Relaxed point defects in Pb2Os2O7 (Fd-3m)

Each is one defect in a periodic cell, named by the atoms that it adds and removes. Nearby atoms may have rearranged, and its site needn't be the most stable one. Unless it was free, the lattice is the bulk crystal's, which may come from another functional.

One O vacancy (O55Os16Pb16), relaxed in r2SCAN:
87
Lattice="-10.455 0 0 5.2275 -5.2275 -10.4512 0 -20.91 -20.9023" pbc="T T T"
O -1.857 -24.82 -30.034
O 4.465 -24.832 -30.047
Pb -0.136 -23.469 -28.652
Pb -2.478 -23.469 -26.216
Os -5.229 -20.913 -26.123
O -6.534 -22.217 -25.425
O 1.134 -19.841 -25.028
O -3.928 -21.523 -24.815
O -1.307 -22.217 -24.191
Os -2.624 -20.913 -23.508
Pb 2.62 -20.905 -23.517
Pb -0.017 -18.354 -23.55
O -3.918 -19.6 -22.831
O -1.303 -20.151 -22.22
O -6.53 -19.055 -22.198
O 1.982 -16.991 -22.208
O 1.31 -19.607 -21.587
Pb -5.245 -20.852 -20.868
Pb -2.607 -18.301 -20.901
Os 2.603 -18.293 -20.909
O -6.535 -16.989 -20.227
O 1.299 -17.684 -19.603
O -3.913 -16.295 -19.603
O 4.471 -14.386 -19.583
O -4.094 -19.366 -19.39
O 1.48 -14.613 -19.39
O -1.307 -16.989 -18.993
Os -0.002 -18.293 -18.295
Os -2.612 -15.686 -18.295
Pb -0.003 -13.112 -18.29
Pb -7.704 -15.737 -18.201
O -3.92 -14.375 -17.614
O -9.864 -16.989 -16.983
O -3.205 -16.989 -16.983
O -1.307 -14.91 -16.983
O -6.534 -13.802 -16.983
O 1.307 -14.375 -16.353
Pb -5.364 -15.737 -15.765
Pb -2.61 -13.112 -15.677
Os 2.6 -13.057 -15.672
Os -5.214 -10.467 -15.672
O -6.534 -11.762 -14.99
O -7.084 -14.386 -14.383
O -0.763 -14.374 -14.371
O 1.304 -12.44 -14.368
O -3.918 -11.083 -14.368
O -1.851 -9.149 -14.371
O -1.307 -11.762 -13.722
Os 0.004 -13.061 -13.061
Os -2.618 -10.463 -13.061
Pb 2.631 -10.397 -13.098
Os -5.217 -7.838 -13.057
Pb -0.006 -7.846 -13.065
O -3.923 -9.152 -12.38
O -9.824 -11.761 -11.757
O -6.534 -11.762 -11.801
O -6.538 -8.6 -11.769
O -1.311 -9.696 -11.747
O -1.307 -6.535 -11.714
O 1.304 -9.145 -11.136
Os -10.445 -10.458 -10.458
Os 2.61 -7.833 -10.454
Os -5.224 -5.235 -10.454
Pb -5.234 -10.45 -10.45
Pb -2.596 -7.899 -10.417
O -6.534 -6.534 -9.793
O -7.079 -9.147 -9.144
O 1.31 -7.213 -9.148
O -3.924 -5.856 -9.147
O -1.307 -6.534 -8.525
Os 0.014 -7.829 -7.843
Os -2.628 -5.239 -7.843
Pb 2.617 -5.184 -7.838
O -3.921 -3.921 -7.162
O -9.811 -6.534 -6.532
O -6.534 -6.534 -6.532
O -3.258 -6.534 -6.532
O -1.307 -4.494 -6.532
O -6.534 -3.387 -6.532
O 1.307 -3.921 -5.902
Pb -5.231 -5.184 -5.226
Os -7.839 -2.611 -5.22
O -3.748 -3.683 -4.125
O -0.757 -3.91 -3.932
O 1.315 -2.001 -3.912
O -9.824 -1.308 -1.307
O -3.245 -1.306 -1.307
